Relaxed structures: Cmcm ZrTe5(021) on F-43m InSb(110)

2 cells of ZrTe5(021) on 4 of InSb(110), with [100] along [1-1-2]; the film is strained by +0.7% and −4.3% in the plane and +2.5% along its normal. The learned potential PET-MAD placed the film on the substrate, for up to three pairs of terminations. DFT then relaxed up to 6 Å on each side of the interface, with the rest of the substrate held and the rest of the film rigid, and the same atoms of each slab alone.

The interface (40 In, 40 Sb, 40 Te and 8 Zr atoms), relaxed in r2SCAN+rVV10:
128
Lattice="4.6157 6.5275 0 -13.847 6.5275 0 0 0 50.4" pbc="T T F"
Sb -9.231 5.098 7.15
Sb -4.616 5.098 7.15
Sb 0 5.098 7.15
Sb -9.231 11.625 7.15
In -6.927 3.734 7.967
In -2.311 3.734 7.967
In 2.305 3.734 7.967
In -6.927 10.262 7.967
Sb -2.302 1.583 9.745
In -9.225 6.472 9.651
In -4.609 6.472 9.651
In 0.006 6.472 9.651
Sb -11.533 8.11 9.745
Sb -6.917 8.11 9.745
Sb -2.302 8.11 9.745
In -9.225 13 9.651
In -6.923 3.264 12.02
In -2.308 3.264 12.02
In 2.308 3.264 12.02
Sb -9.231 4.896 12.02
Sb -4.616 4.896 12.02
Sb 0 4.896 12.02
In -6.924 9.791 12.02
Sb -9.231 11.423 12.02
In 0 0 14.327
Sb -2.308 1.632 14.327
In -9.231 6.527 14.327
In -4.616 6.527 14.327
In 0 6.527 14.327
Sb -11.539 8.159 14.327
Sb -6.924 8.159 14.327
Sb -2.308 8.159 14.327
In -6.923 3.264 16.635
In -2.308 3.264 16.635
In 2.308 3.264 16.635
Sb -9.231 4.896 16.635
Sb -4.616 4.896 16.635
Sb 0 4.896 16.635
In -6.924 9.791 16.635
Sb -9.231 11.423 16.635
In 0 0 18.943
Sb -2.308 1.632 18.943
In -9.231 6.527 18.943
In -4.616 6.527 18.943
In 0 6.527 18.943
Sb -11.539 8.159 18.943
Sb -6.924 8.159 18.943
Sb -2.308 8.159 18.943
In -6.923 3.264 21.251
In -2.308 3.264 21.251
In 2.308 3.264 21.251
Sb -9.231 4.896 21.251
Sb -4.616 4.896 21.251
Sb 0 4.896 21.251
In -6.924 9.791 21.251
Sb -9.231 11.423 21.251
In 0 0 23.559
Sb -2.308 1.632 23.559
In -9.231 6.527 23.559
In -4.616 6.527 23.559
In 0 6.527 23.559
Sb -11.539 8.159 23.559
Sb -6.924 8.159 23.559
Sb -2.308 8.159 23.559
Sb -9.228 4.736 25.746
Sb -9.196 11.245 25.74
In -2.203 3.449 25.787
Sb -4.654 4.846 25.827
In 2.219 3.296 25.853
In -2.297 9.659 25.926
Sb 0.047 5.093 25.952
In -6.908 9.596 26.015
In -9.087 6.819 27.574
In -4.705 6.957 27.658
Sb -2.32 1.726 28.048
In 4.383 6.365 27.957
Sb -11.635 7.943 28
In -0.215 6.911 28.192
Sb -2.526 8.496 28.453
Sb -6.987 8.333 28.582
Te 0.439 5.172 30.329
Te -10.702 8.854 30.413
Te 3.477 5.319 30.476
Te -1.122 1.882 30.604
Te -2.498 5.3 30.951
Te -0.32 8.809 31.158
Te -5.828 10.178 32.536
Te -8.113 6.893 32.58
Zr -2.75 3.043 32.908
Te -5.213 4.784 32.918
Zr -0.501 6.412 32.88
Te -2.944 8.114 32.961
Te 0.081 3.55 33.694
Te 2.319 6.766 33.724
Te -10.071 8.305 33.938
Te -7.787 11.568 33.88
Zr -9.594 5.492 34.713
Zr -7.262 8.752 34.723
Te -7.185 3.749 34.861
Te -4.839 6.99 34.855
Te -1.876 4.937 35.031
Te 0.423 8.198 35.097
Te -7.569 6.54 36.662
Te -5.261 9.804 36.662
Te -11.41 9.054 37.182
Te -9.102 12.318 37.182
Te -10.815 6.255 37.331
Te -8.507 9.519 37.331
Te -0.757 2.31 37.83
Te 1.55 5.574 37.83
Te -6.407 3.745 39.222
Te -4.1 7.009 39.222
Te -3.533 1.76 39.72
Te -1.225 5.024 39.72
Zr 1.257 3.332 39.782
Zr 3.565 6.596 39.782
Te -8.392 5.159 40.564
Te -12.065 7.051 40.586
Te -6.084 8.423 40.564
Te -9.758 10.315 40.586
Zr -5.57 5.613 41.345
Zr -3.262 8.876 41.345
Te -3.176 3.952 41.611
Te -0.868 7.216 41.611
Te -0.174 1.891 41.954
Te 2.134 5.154 41.954
Te -5.969 3.465 43.29
Te -3.661 6.729 43.29

The strained slab of Cmcm ZrTe5(021) alone (40 Te and 8 Zr atoms), relaxed in r2SCAN+rVV10:
48
Lattice="4.6157 6.5275 0 -13.847 6.5275 0 0 0 25.92" pbc="T T F"
Te -1.519 2.263 6.635
Te 0.789 5.526 6.634
Te 1.298 2.69 6.984
Te 3.606 5.954 6.984
Te -2.384 5.303 7.123
Te -0.076 8.567 7.123
Te -8.152 6.915 8.541
Te -5.844 10.179 8.541
Te -5.192 4.842 8.962
Te -2.884 8.105 8.962
Zr -2.741 3.138 9.199
Zr -0.433 6.402 9.199
Te 0.083 3.581 9.854
Te 2.391 6.845 9.854
Te -10.105 8.302 9.9
Te -7.797 11.566 9.9
Zr -9.602 5.487 10.689
Zr -7.294 8.751 10.689
Te -7.172 3.8 10.825
Te -4.864 7.064 10.826
Te -1.881 5 11.328
Te 0.427 8.263 11.328
Te -7.554 6.485 12.641
Te -5.246 9.749 12.641
Te -11.395 8.999 13.162
Te -9.087 12.263 13.162
Te -10.801 6.2 13.311
Te -8.493 9.464 13.311
Te -0.743 2.255 13.809
Te 1.565 5.519 13.809
Te -6.393 3.69 15.202
Te -4.085 6.954 15.202
Te -3.518 1.705 15.7
Te -1.21 4.969 15.7
Zr 1.272 3.277 15.761
Zr 3.58 6.541 15.761
Te -8.377 5.104 16.544
Te -6.069 8.368 16.544
Te -12.051 6.996 16.565
Te -9.743 10.26 16.565
Zr -5.555 5.558 17.325
Zr -3.247 8.822 17.325
Te -3.161 3.897 17.59
Te -0.854 7.161 17.59
Te -0.159 1.836 17.933
Te 2.149 5.099 17.933
Te -5.954 3.41 19.269
Te -3.646 6.674 19.269

The interface (40 In, 40 Sb, 40 Te and 8 Zr atoms), relaxed in r2SCAN+rVV10:
128
Lattice="4.6157 6.5275 0 -13.847 6.5275 0 0 0 50.4" pbc="T T F"
Sb -9.231 5.098 7.243
Sb -4.616 5.098 7.243
Sb 0 5.098 7.243
Sb -9.231 11.625 7.243
In -6.927 3.734 8.06
In -2.311 3.734 8.06
In 2.305 3.734 8.06
In -6.927 10.262 8.06
In -9.225 6.472 9.744
In -4.609 6.472 9.744
In 0.006 6.472 9.744
In -9.225 13 9.744
Sb -2.302 1.583 9.838
Sb -11.533 8.11 9.838
Sb -6.917 8.11 9.838
Sb -2.302 8.11 9.838
In -6.923 3.264 12.113
In -2.308 3.264 12.113
In 2.308 3.264 12.113
Sb -9.231 4.896 12.113
Sb -4.616 4.896 12.113
Sb 0 4.896 12.113
In -6.924 9.791 12.113
Sb -9.231 11.423 12.113
In 0 0 14.42
Sb -2.308 1.632 14.42
In -9.231 6.527 14.42
In -4.616 6.527 14.42
In 0 6.527 14.42
Sb -11.539 8.159 14.42
Sb -6.924 8.159 14.42
Sb -2.308 8.159 14.42
In -6.923 3.264 16.728
In -2.308 3.264 16.728
In 2.308 3.264 16.728
Sb -9.231 4.896 16.728
Sb -4.616 4.896 16.728
Sb 0 4.896 16.728
In -6.924 9.791 16.728
Sb -9.231 11.423 16.728
In 0 0 19.036
Sb -2.308 1.632 19.036
In -9.231 6.527 19.036
In -4.616 6.527 19.036
In 0 6.527 19.036
Sb -11.539 8.159 19.036
Sb -6.924 8.159 19.036
Sb -2.308 8.159 19.036
In -6.923 3.264 21.344
In -2.308 3.264 21.344
In 2.308 3.264 21.344
Sb -9.231 4.896 21.344
Sb -4.616 4.896 21.344
Sb 0 4.896 21.344
In -6.924 9.791 21.344
Sb -9.231 11.423 21.344
In 0 0 23.652
Sb -2.308 1.632 23.652
In -9.231 6.527 23.652
In -4.616 6.527 23.652
In 0 6.527 23.652
Sb -11.539 8.159 23.652
Sb -6.924 8.159 23.652
Sb -2.308 8.159 23.652
Sb -4.599 4.765 25.881
Sb 0.034 4.831 25.921
Sb -9.194 4.872 25.907
In -6.927 9.892 25.884
In -2.266 3.157 26.034
Sb -9.275 11.438 25.988
In -11.518 9.666 26.075
In -2.332 9.665 26.098
In -4.306 6.809 27.75
In 0.09 6.924 27.778
In 0.018 0.49 27.869
Sb -6.896 7.958 27.935
In -9.486 6.639 28.066
Sb -2.303 1.91 28.579
Sb -11.546 8.452 28.639
Sb -2.19 8.346 28.66
Te -8.397 5.218 30.236
Te -7.479 9.323 30.319
Te -7.685 12.188 31.667
Te 0.457 4.021 31.817
Te 2.86 7.154 31.935
Te -10.301 8.769 32.34
Zr -5.432 10.452 32.26
Zr -7.845 7.078 32.416
Te -4.971 7.578 32.951
Te -3.79 2.089 33.106
Te -1.516 5.389 33.173
Te -7.35 4.354 33.524
Te -12.367 7.417 33.916
Zr -0.998 2.587 33.99
Zr 1.313 5.827 34.049
Te -9.97 10.851 34.29
Te -6.886 8.991 34.405
Te -9.497 5.802 34.452
Te 0.955 3.571 35.956
Te 3.346 6.865 35.958
Te -5.089 2.927 36.485
Te -2.781 6.191 36.485
Te -2.186 3.392 36.634
Te 0.121 6.656 36.634
Te -6 5.909 37.139
Te -3.693 9.173 37.139
Te -11.657 7.404 38.425
Te -9.349 10.668 38.425
Te -8.692 5.334 38.91
Te -6.384 8.598 38.91
Zr -6.259 3.651 39.106
Zr -3.951 6.915 39.106
Te 0.231 2.289 39.86
Te -3.454 4.111 39.907
Te 2.539 5.553 39.86
Te -1.146 7.374 39.907
Zr -10.814 9.276 40.565
Zr -8.506 12.54 40.565
Te -8.367 7.557 40.764
Te -6.059 10.821 40.764
Te -5.424 5.503 41.252
Te -3.116 8.766 41.252
Te -11.199 7.123 42.617
Te -8.892 10.386 42.617
Te -1.041 3.211 42.799
Te 1.267 6.475 42.799
Te -0.54 0.398 43.137
Te 1.767 3.662 43.137

The strained slab of Cmcm ZrTe5(021) alone (40 Te and 8 Zr atoms), relaxed in r2SCAN+rVV10:
48
Lattice="4.6157 6.5275 0 -13.847 6.5275 0 0 0 25.92" pbc="T T F"
Te -9.655 5.722 6.581
Te -7.348 8.986 6.582
Te -1.754 0.894 7.951
Te 0.553 4.158 7.951
Te -10.249 8.594 8.246
Te -7.941 11.858 8.246
Zr -7.849 6.921 8.551
Zr -5.541 10.185 8.551
Te -3.687 2.254 9.354
Te -1.379 5.517 9.354
Te -7.352 4.13 9.473
Te -5.045 7.394 9.472
Zr -0.852 2.699 10.118
Zr 1.456 5.963 10.118
Te -12.235 7.534 10.127
Te -9.928 10.798 10.127
Te -9.383 5.559 10.682
Te -7.075 8.823 10.682
Te 1.23 3.675 12.015
Te 3.537 6.939 12.016
Te -4.898 2.979 12.625
Te -2.59 6.243 12.625
Te -1.996 3.444 12.774
Te 0.312 6.708 12.774
Te -5.81 5.961 13.279
Te -3.502 9.225 13.279
Te -11.467 7.456 14.565
Te -9.159 10.72 14.565
Te -8.502 5.386 15.05
Te -6.194 8.65 15.05
Zr -6.068 3.703 15.246
Zr -3.761 6.967 15.246
Te 0.422 2.341 16
Te -3.264 4.162 16.047
Te 2.729 5.604 16
Te -0.956 7.426 16.047
Zr -10.623 9.328 16.705
Zr -8.315 12.592 16.705
Te -8.176 7.609 16.905
Te -5.868 10.873 16.905
Te -5.234 5.554 17.392
Te -2.926 8.818 17.392
Te -11.009 7.174 18.757
Te -8.701 10.438 18.757
Te -0.85 3.263 18.939
Te 1.458 6.527 18.939
Te -0.35 0.45 19.277
Te 1.958 3.713 19.277
